Relaxed structures from a DFT study of the N vacancy at the threading screw (c-type) dislocation in GaN (P63mc)

They can include metastable forms and reference structures, such as a clean host or a free molecule. Learned potentials proposed many of the starting structures, and made any amorphous part.

The defect in the dipole's cell (Ga336N335, charge +1), relaxed in r2SCAN:
671
Lattice="17.5781 -19.2567 2.5678 20.6375 19.2567 -2.5087 0 0 10.3674" pbc="T T T"
N 15.383 13.297 -1.406
N 16.965 10.536 -1.347
N 23.312 10.56 -1.302
N 24.896 13.326 -1.291
N 20.138 10.552 -1.246
N 18.548 13.312 -1.195
N 21.724 13.322 -1.162
N 23.297 16.09 -0.991
Ga 13.746 8.697 -0.929
Ga 26.518 8.727 -0.878
N 20.124 16.079 -0.947
Ga 15.345 11.444 -0.812
Ga 15.34 5.95 -0.666
Ga 24.917 5.982 -0.665
Ga 16.938 8.701 -0.69
Ga 23.327 8.725 -0.664
Ga 24.925 11.474 -0.729
Ga 20.133 8.715 -0.6
Ga 18.537 11.455 -0.624
Ga 21.732 11.467 -0.598
Ga 16.941 14.199 -0.581
Ga 18.536 5.963 -0.513
Ga 21.728 5.976 -0.51
Ga 20.134 14.206 -0.461
Ga 23.326 14.219 -0.509
N 4.251 3.244 -0.254
Ga 16.946 3.214 -0.332
Ga 20.135 3.225 -0.28
Ga 23.316 3.239 -0.338
Ga 18.536 16.944 -0.235
Ga 21.716 16.961 -0.223
Ga 12.194 0.462 0.015
Ga 15.377 0.467 -0.014
Ga 18.557 0.471 -0.001
Ga 21.722 0.481 0.009
Ga 24.859 0.504 -0.006
N 32.805 3.19 0.045
N 7.496 3.234 0.052
N 9.263 0.391 0.229
Ga 2.64 2.29 0.232
Ga 5.832 2.289 0.349
Ga 23.363 -2.266 0.37
Ga 34.467 2.261 0.407
Ga 13.82 -2.284 0.477
N 9.052 5.957 0.492
N 31.224 5.954 0.499
Ga 26.517 -2.243 0.608
Ga 31.24 2.209 0.691
N 29.58 3.182 0.708
N 10.618 8.715 0.682
N 29.655 8.726 0.748
Ga 24.961 -5.023 0.767
N 8.945 -3.148 0.774
N 10.737 3.219 0.799
N 7.429 -5.928 0.921
Ga 12.239 -5.024 0.907
Ga 10.631 -2.244 0.935
Ga 9.051 2.387 0.865
Ga 7.395 5.036 0.865
Ga 32.867 5.016 0.864
N 12.219 5.952 0.962
N 28.065 5.959 0.954
N 13.788 8.709 1.027
Ga 10.647 -7.771 1.145
N 31.399 -3.192 1.117
Ga 8.985 7.784 1.138
N 26.485 8.728 1.077
N 15.378 11.465 1.142
Ga 28.121 -5.05 1.169
N 24.898 11.495 1.226
N 5.815 -3.166 1.314
Ga 29.703 5.006 1.341
N 15.366 5.927 1.291
N 24.895 5.961 1.289
N 16.957 8.698 1.264
N 23.309 8.723 1.29
N 18.548 11.468 1.329
Ga 29.734 -7.799 1.427
Ga 9.062 -4.985 1.363
Ga 29.693 -2.438 1.428
N 13.795 3.141 1.431
N 26.475 3.192 1.368
Ga 10.581 5.028 1.381
N 18.544 5.939 1.442
N 21.722 5.951 1.444
N 20.133 8.71 1.353
N 21.722 11.481 1.355
N 16.971 14.228 1.372
N 23.308 14.251 1.445
Ga 7.476 -7.772 1.502
N 34.527 -3.174 1.516
Ga 12.16 7.792 1.525
N 20.135 14.236 1.492
N 16.964 3.17 1.625
N 23.314 3.189 1.617
Ga 28.113 7.801 1.558
Ga 13.749 10.545 1.633
Ga 31.33 -5.074 1.66
N 7.164 -0.373 1.659
N 20.141 3.183 1.676
Ga 26.522 10.565 1.721
N 18.546 16.992 1.718
N 21.715 17.001 1.731
Ga 5.878 -5.033 1.785
N 4.171 -0.392 1.804
N 28.098 0.352 1.788
Ga 26.517 5.059 1.833
Ga 15.341 7.787 1.83
Ga 15.354 13.278 1.826
Ga 7.399 -2.254 1.886
N 1.04 -0.413 1.855
N 32.947 -0.387 1.882
N 36.11 -0.423 1.925
N 15.405 0.396 1.942
N 24.913 0.417 1.949
Ga 28.064 2.229 1.897
Ga 13.747 5.03 1.86
Ga 24.924 7.813 1.855
Ga 16.942 10.535 1.883
Ga 23.332 10.56 1.928
Ga 24.93 13.316 1.937
N 12.246 0.291 1.97
N 18.574 0.42 1.955
N 21.746 0.427 1.965
Ga 12.227 2.22 2.048
Ga 18.538 7.795 1.992
Ga 21.733 7.806 2.001
Ga 20.137 10.547 1.984
Ga 18.542 13.284 2.035
Ga 16.943 5.044 2.091
Ga 23.328 5.063 2.089
Ga 21.735 13.3 2.068
Ga 4.256 -2.281 2.187
Ga 32.929 -2.306 2.152
N 2.626 2.352 2.188
Ga 20.137 5.054 2.16
Ga 23.328 16.055 2.237
N 15.399 -16.034 2.32
N 18.613 -16.022 2.254
N 17.008 -2.337 2.272
N 20.195 -2.327 2.253
N 23.391 -2.323 2.329
Ga 8.806 0.346 2.303
Ga 15.374 2.289 2.311
Ga 24.918 2.316 2.283
N 5.809 2.382 2.298
Ga 20.135 16.037 2.282
N 13.831 -2.362 2.429
Ga 18.553 2.301 2.392
Ga 21.736 2.31 2.393
N 34.462 2.335 2.372
N 17.001 -13.291 2.508
N 20.213 -13.283 2.508
N 18.607 -5.073 2.478
N 21.804 -5.065 2.523
N 18.606 -10.55 2.604
N 17.006 -7.815 2.627
N 20.209 -7.808 2.609
N 15.413 -5.083 2.58
N 26.602 -2.327 2.572
Ga 2.618 0.463 2.59
Ga 5.724 0.475 2.581
N 13.787 -13.299 2.668
N 23.427 -13.284 2.684
N 15.4 -10.557 2.688
N 21.815 -10.544 2.676
N 23.411 -7.799 2.743
N 25.001 -5.047 2.722
Ga 13.839 -0.459 2.747
Ga 16.994 -0.453 2.694
Ga 20.163 -0.445 2.696
Ga 23.337 -0.431 2.721
Ga 26.549 -0.391 2.71
Ga 34.585 0.44 2.71
Ga 37.694 0.453 2.675
N 31.265 2.384 2.673
Ga 17.025 -16.974 2.809
N 13.808 -7.82 2.796
N 8.966 2.273 2.821
N 7.424 5.065 2.818
N 32.85 5.088 2.822
N 12.196 -10.545 2.92
N 25.017 -10.542 2.905
N 12.228 -5.093 2.859
N 10.675 -2.422 2.895
Ga 31.75 0.629 2.913
N 26.604 -7.779 3.021
Ga 18.605 -3.203 2.971
Ga 21.785 -3.192 3.004
Ga 4.21 3.216 2.973
Ga 15.421 -14.226 3.135
Ga 18.611 -14.219 3.061
Ga 21.797 -14.216 3.143
N 10.607 -7.775 3.102
N 28.202 -5.008 3.124
Ga 15.436 -3.211 3.062
Ga 10.715 -0.535 3.103
N 9.032 7.774 3.096
Ga 17.016 -11.47 3.239
Ga 20.202 -11.463 3.236
Ga 17.021 -5.962 3.199
Ga 20.2 -5.953 3.174
Ga 24.971 -3.164 3.173
Ga 15.427 -8.721 3.342
Ga 18.61 -8.713 3.252
Ga 21.794 -8.706 3.314
Ga 23.381 -5.942 3.298
N 9.008 -4.993 3.324
N 29.879 -2.274 3.326
Ga 7.381 3.183 3.265
Ga 32.908 3.237 3.251
N 10.627 4.976 3.343
N 29.638 5.027 3.303
Ga 13.826 -11.471 3.395
Ga 23.385 -11.463 3.394
N 29.781 -7.776 3.384
Ga 13.849 -5.976 3.382
Ga 12.298 -3.242 3.361
Ga 24.974 -8.703 3.525
N 7.432 -7.757 3.46
N 12.202 7.759 3.483
N 28.068 7.794 3.516
Ga 12.236 -8.707 3.574
Ga 26.551 -5.93 3.588
N 31.387 -5.03 3.61
Ga 28.139 -3.153 3.646
N 13.787 10.537 3.588
Ga 10.647 -11.472 3.695
Ga 10.653 -5.935 3.727
N 5.844 -4.982 3.743
Ga 8.98 5.93 3.716
Ga 31.286 5.952 3.726
N 26.486 10.563 3.676
N 7.428 -2.171 3.845
N 13.793 4.989 3.817
N 26.456 5.055 3.791
N 15.373 7.769 3.786
N 24.892 7.807 3.81
N 16.961 10.542 3.836
N 15.374 13.312 3.775
Ga 9.062 -8.696 3.908
Ga 28.146 -8.705 3.853
N 27.945 2.292 3.852
Ga 29.603 3.228 3.939
N 18.548 7.784 3.945
Ga 10.57 8.703 3.909
N 20.136 10.555 3.938
N 23.31 10.564 3.882
N 24.895 13.328 3.893
Ga 29.731 -5.95 4.013
Ga 9.079 -3.166 3.978
N 12.24 2.179 3.992
Ga 10.564 3.141 3.992
N 16.962 5.015 4.046
N 23.301 5.04 4.043
N 21.721 7.797 3.955
Ga 29.7 8.722 3.975
N 18.543 13.316 3.99
N 21.721 13.325 4.022
Ga 7.478 -5.932 4.148
N 32.987 -2.263 4.1
N 4.255 -2.233 4.143
N 20.135 5.029 4.113
N 24.868 2.284 4.239
Ga 12.152 5.934 4.189
Ga 28.099 5.977 4.18
N 20.116 16.084 4.237
N 23.294 16.092 4.193
Ga 31.354 -3.245 4.344
Ga 29.785 -0.621 4.284
N 15.378 2.248 4.265
N 18.552 2.266 4.346
N 21.72 2.275 4.347
Ga 13.746 8.701 4.255
Ga 26.518 8.729 4.305
Ga 15.341 11.456 4.368
Ga 5.899 -3.177 4.54
N 2.651 0.502 4.542
N 5.851 0.537 4.513
Ga 15.34 5.952 4.518
Ga 24.911 5.995 4.519
Ga 16.937 8.705 4.492
Ga 23.324 8.729 4.52
Ga 24.924 11.475 4.454
N 16.971 -0.491 4.648
N 37.685 0.491 4.628
Ga 26.474 3.278 4.596
Ga 20.131 8.717 4.584
Ga 18.534 11.458 4.559
Ga 21.73 11.469 4.586
Ga 16.935 14.205 4.603
Ga 34.529 -3.242 4.743
N 13.772 -0.509 4.703
N 20.152 -0.483 4.65
N 23.311 -0.479 4.677
N 26.419 -0.469 4.689
N 31.367 0.381 4.732
N 34.515 0.477 4.665
Ga 13.739 3.201 4.654
Ga 18.535 5.965 4.671
Ga 21.726 5.979 4.674
Ga 20.13 14.21 4.722
Ga 23.324 14.22 4.674
N 17.016 -16.919 4.767
Ga 23.313 3.242 4.844
N 18.594 -3.228 4.926
Ga 7.508 -0.404 4.898
Ga 27.977 0.579 4.903
N 4.252 3.243 4.93
Ga 16.947 3.214 4.852
Ga 20.135 3.225 4.904
Ga 18.525 16.952 4.948
N 18.607 -14.173 5.016
N 15.388 -3.234 5.018
N 21.801 -3.222 4.961
Ga 4.265 -0.45 5.039
Ga 21.711 16.963 4.961
N 15.407 -14.18 5.091
N 21.804 -14.163 5.096
N 20.209 -5.963 5.128
N 25.02 -3.208 5.135
Ga 1.072 -0.464 5.087
N 10.462 -0.405 5.083
N 17.006 -11.442 5.193
N 20.209 -11.436 5.189
N 18.608 -8.703 5.206
N 17.001 -5.968 5.153
Ga 32.968 -0.547 5.157
Ga 36.117 -0.482 5.165
Ga 12.194 0.462 5.199
Ga 15.379 0.468 5.17
Ga 18.56 0.471 5.183
Ga 21.73 0.483 5.193
Ga 24.878 0.511 5.166
N 7.496 3.233 5.236
N 32.828 3.221 5.211
N 23.413 -11.443 5.348
N 15.402 -8.706 5.296
N 21.815 -8.701 5.268
N 13.792 -5.965 5.338
N 23.419 -5.958 5.254
N 12.163 -3.208 5.324
N 13.804 -11.442 5.35
N 9.262 0.39 5.413
Ga 2.641 2.29 5.416
Ga 15.44 -16.052 5.547
Ga 18.615 -16.046 5.482
N 12.196 -8.705 5.531
N 25.018 -8.708 5.481
N 26.624 -5.941 5.544
Ga 17.001 -2.284 5.501
Ga 20.187 -2.278 5.481
Ga 5.832 2.288 5.532
N 28.28 -3.136 5.607
Ga 23.374 -2.262 5.556
Ga 34.478 2.268 5.595
Ga 17.019 -13.298 5.737
Ga 20.199 -13.292 5.737
N 10.606 -11.466 5.653
N 10.588 -5.937 5.686
Ga 18.605 -5.034 5.708
Ga 13.82 -2.283 5.661
N 9.051 5.954 5.676
N 31.231 5.96 5.685
Ga 18.608 -10.542 5.834
N 28.198 -8.719 5.81
Ga 20.202 -7.786 5.84
Ga 15.421 -5.038 5.81
Ga 21.792 -5.027 5.752
Ga 26.562 -2.219 5.773
Ga 13.841 -13.292 5.893
Ga 23.38 -13.297 5.91
Ga 15.425 -10.543 5.917
Ga 21.794 -10.539 5.906
N 9.018 -8.702 5.864
Ga 17.016 -7.79 5.858
Ga 31.281 2.335 5.937
N 29.59 3.208 5.88
N 10.618 8.708 5.865
N 29.655 8.727 5.931
Ga 13.83 -7.791 6.026
Ga 23.388 -7.782 5.972
N 29.789 -5.943 5.966
Ga 24.973 -5.01 5.95
N 8.945 -3.147 5.958
Ga 9.051 2.386 6.049
N 10.737 3.217 5.982
Ga 7.395 5.034 6.048
Ga 12.237 -10.543 6.146
Ga 24.979 -10.548 6.132
N 7.428 -5.927 6.104
Ga 12.24 -5.023 6.09
Ga 10.632 -2.243 6.118
Ga 32.882 5.038 6.063
N 12.219 5.949 6.145
N 28.063 5.961 6.136
Ga 26.566 -7.776 6.246
N 13.789 8.701 6.21
Ga 10.648 -7.77 6.329
Ga 28.149 -4.985 6.332
N 31.36 -3.144 6.291
Ga 8.983 7.781 6.321
N 26.484 8.728 6.26
N 15.389 11.442 6.323
N 16.961 8.69 6.446
N 24.898 11.494 6.409
Ga 9.062 -4.985 6.546
N 5.814 -3.165 6.498
Ga 29.705 5.032 6.534
N 15.368 5.923 6.475
N 24.9 5.954 6.474
N 20.135 8.707 6.537
N 23.311 8.72 6.474
N 18.551 11.465 6.513
N 21.724 11.479 6.539
Ga 29.734 -7.786 6.611
N 13.796 3.139 6.615
N 26.49 3.173 6.55
Ga 10.581 5.026 6.565
N 18.547 5.935 6.626
N 21.726 5.947 6.628
N 16.977 14.225 6.558
N 23.309 14.251 6.629
Ga 7.476 -7.771 6.686
N 34.516 -3.167 6.7
Ga 29.723 -2.207 6.732
Ga 12.16 7.788 6.708
Ga 28.111 7.804 6.743
N 20.139 14.236 6.675
Ga 31.32 -5.029 6.832
N 7.163 -0.372 6.843
N 16.967 3.167 6.809
N 23.327 3.181 6.802
Ga 13.753 10.535 6.814
N 28.228 0.361 6.902
N 20.147 3.18 6.86
Ga 26.522 10.565 6.905
N 18.552 16.99 6.901
N 21.717 17.001 6.915
Ga 5.877 -5.032 6.969
N 1.029 -0.411 7.041
N 4.167 -0.391 6.988
Ga 13.748 5.028 7.044
Ga 26.522 5.056 7.025
Ga 15.343 7.782 7.014
Ga 24.927 7.81 7.04
Ga 15.372 13.249 7.005
Ga 7.398 -2.253 7.07
N 32.882 -0.379 7.102
N 36.074 -0.413 7.119
N 15.408 0.396 7.126
N 18.582 0.419 7.139
N 21.767 0.425 7.15
N 24.974 0.409 7.132
Ga 28.11 2.293 7.08
Ga 16.95 10.524 7.066
Ga 23.333 10.558 7.112
Ga 24.931 13.316 7.121
N 29.51 -0.281 7.249
N 12.247 0.29 7.154
Ga 12.228 2.219 7.232
Ga 18.541 7.79 7.176
Ga 21.735 7.803 7.185
Ga 20.14 10.544 7.168
Ga 18.547 13.282 7.218
Ga 32.907 -2.305 7.344
Ga 16.945 5.042 7.275
Ga 20.139 5.051 7.344
Ga 23.331 5.058 7.273
Ga 21.737 13.299 7.251
N 18.616 -16.021 7.437
Ga 4.253 -2.28 7.371
N 20.203 -2.327 7.437
N 2.623 2.352 7.372
Ga 23.329 16.055 7.42
N 15.405 -16.03 7.503
N 17.011 -2.337 7.455
N 23.409 -2.325 7.514
Ga 8.805 0.345 7.487
Ga 15.376 2.288 7.495
Ga 24.928 2.309 7.476
N 5.807 2.381 7.481
Ga 20.138 16.036 7.464
N 13.832 -2.362 7.612
Ga 18.556 2.3 7.576
Ga 21.742 2.308 7.578
N 34.451 2.339 7.551
N 17.003 -13.289 7.691
N 20.214 -13.283 7.692
N 18.608 -5.072 7.661
N 21.807 -5.064 7.706
N 26.653 -2.35 7.749
N 18.607 -10.549 7.788
N 17.007 -7.814 7.811
N 20.209 -7.807 7.793
N 15.414 -5.082 7.764
Ga 2.61 0.463 7.774
Ga 5.721 0.475 7.765
N 13.795 -13.29 7.851
N 23.426 -13.286 7.867
N 15.402 -10.553 7.871
N 21.814 -10.544 7.86
N 23.411 -7.8 7.926
N 25.005 -5.052 7.905
Ga 13.841 -0.46 7.931
Ga 16.998 -0.453 7.877
Ga 20.173 -0.446 7.88
Ga 23.361 -0.434 7.905
Ga 26.569 -0.427 7.936
Ga 34.502 0.445 7.897
Ga 31.356 0.529 7.921
Ga 37.671 0.454 7.858
N 31.252 2.4 7.889
Ga 17.03 -16.972 7.995
N 13.809 -7.818 7.98
N 12.228 -5.093 8.042
N 8.965 2.273 8.005
N 7.423 5.063 8.002
N 32.849 5.069 8.017
N 12.198 -10.542 8.103
N 25.015 -10.548 8.088
N 10.676 -2.422 8.078
Ga 18.613 -14.218 8.246
N 26.599 -7.797 8.201
Ga 15.438 -3.211 8.245
Ga 18.609 -3.202 8.154
Ga 21.794 -3.191 8.188
Ga 4.208 3.215 8.157
Ga 15.425 -14.223 8.322
Ga 21.797 -14.218 8.326
N 10.607 -7.774 8.286
N 28.196 -5.064 8.295
Ga 10.715 -0.535 8.286
N 9.03 7.771 8.28
Ga 17.017 -11.469 8.423
Ga 20.202 -11.463 8.42
Ga 18.611 -8.711 8.436
Ga 17.022 -5.961 8.383
Ga 20.202 -5.952 8.357
Ga 24.992 -3.169 8.352
Ga 7.38 3.182 8.448
Ga 15.428 -8.718 8.526
Ga 21.793 -8.706 8.497
Ga 23.382 -5.943 8.48
N 9.008 -4.993 8.507
Ga 12.299 -3.241 8.544
Ga 32.89 3.198 8.456
N 10.626 4.974 8.527
N 29.629 5.021 8.492
Ga 13.83 -11.464 8.581
Ga 23.384 -11.466 8.577
N 7.432 -7.757 8.643
N 29.782 -7.795 8.568
Ga 13.849 -5.975 8.566
Ga 24.97 -8.711 8.707
N 29.922 -2.499 8.661
N 12.202 7.756 8.667
N 28.066 7.79 8.7
Ga 12.237 -8.704 8.759
Ga 26.547 -5.954 8.762
N 31.418 -5.092 8.785
Ga 28.163 -3.242 8.849
N 13.788 10.532 8.772
Ga 10.649 -11.464 8.881
Ga 10.653 -5.935 8.911
N 5.844 -4.982 8.927
Ga 8.979 5.928 8.9
Ga 31.285 5.942 8.91
N 26.486 10.561 8.86
Ga 28.145 -8.713 9.036
N 7.429 -2.171 9.029
N 27.962 2.215 9.026
N 13.793 4.988 9.001
N 26.462 5.03 8.977
N 15.374 7.767 8.97
N 24.895 7.798 8.994
Ga 9.062 -8.695 9.092
Ga 29.597 3.213 9.137
N 18.55 7.781 9.129
N 21.723 7.794 9.138
Ga 10.569 8.698 9.093
Ga 29.743 -5.97 9.186
Ga 9.079 -3.166 9.162
N 12.239 2.178 9.176
Ga 10.563 3.14 9.175
N 16.962 5.014 9.229
N 23.302 5.036 9.226
Ga 29.699 8.718 9.159
Ga 7.478 -5.931 9.332
N 32.991 -2.273 9.29
N 4.256 -2.233 9.326
Ga 29.686 -0.723 9.322
N 20.135 5.028 9.297
N 15.378 2.248 9.448
N 24.869 2.271 9.426
Ga 12.151 5.933 9.373
Ga 28.098 5.972 9.368
Ga 31.406 -3.325 9.542
N 18.552 2.265 9.53
N 21.72 2.274 9.531
Ga 5.899 -3.177 9.723
N 2.649 0.503 9.726
N 5.851 0.538 9.697
N 16.969 -0.492 9.831
N 20.146 -0.484 9.832
N 34.5 0.476 9.848
N 37.679 0.491 9.811
Ga 13.739 3.201 9.837
Ga 26.502 3.235 9.782
Ga 34.535 -3.239 9.926
N 13.771 -0.51 9.887
N 23.297 -0.485 9.854
N 26.37 -0.523 9.876
N 31.274 0.367 9.9
N 17.011 -16.918 9.951
N 18.591 -3.229 10.109
N 21.793 -3.226 10.143
Ga 7.508 -0.403 10.081
N 18.605 -14.175 10.2
N 15.386 -3.234 10.201
Ga 4.265 -0.449 10.222
N 15.406 -14.183 10.276
N 21.803 -14.165 10.28
N 17 -5.969 10.337
N 20.205 -5.966 10.312
N 24.999 -3.23 10.312
Ga 1.069 -0.463 10.267
Ga 32.901 -0.507 10.264
Ga 36.103 -0.481 10.333
N 10.462 -0.405 10.266
Ga 27.97 0.429 10.254
N 17.004 -11.444 10.377
N 20.207 -11.437 10.373
N 18.606 -8.705 10.389
N 23.41 -5.966 10.437
N 13.802 -11.447 10.535
N 23.41 -11.446 10.531
N 15.401 -8.708 10.48
N 21.811 -8.704 10.451
N 13.791 -5.966 10.522
N 12.162 -3.208 10.508
Ga 15.429 -16.058 10.73
Ga 18.611 -16.048 10.666
N 12.195 -8.707 10.715
N 25.011 -8.717 10.664
N 26.605 -5.966 10.724
Ga 16.999 -2.284 10.685
Ga 20.182 -2.279 10.665
N 10.605 -11.472 10.837
N 28.205 -3.212 10.817
Ga 17.016 -13.3 10.92
Ga 20.198 -13.293 10.921
N 10.587 -5.938 10.87
Ga 18.603 -5.035 10.891
Ga 21.787 -5.03 10.936
Ga 18.607 -10.543 11.018
N 9.018 -8.704 11.048
N 28.194 -8.724 10.994
Ga 17.015 -7.791 11.042
Ga 20.199 -7.787 11.023
Ga 15.42 -5.039 10.994
Ga 13.836 -13.3 11.079
Ga 23.379 -13.299 11.094
Ga 15.423 -10.546 11.102
Ga 21.792 -10.542 11.089
N 29.786 -5.955 11.149
Ga 13.829 -7.792 11.21
Ga 23.383 -7.788 11.156
Ga 24.976 -10.554 11.317
Ga 12.235 -10.546 11.331
Ga 26.557 -7.792 11.432
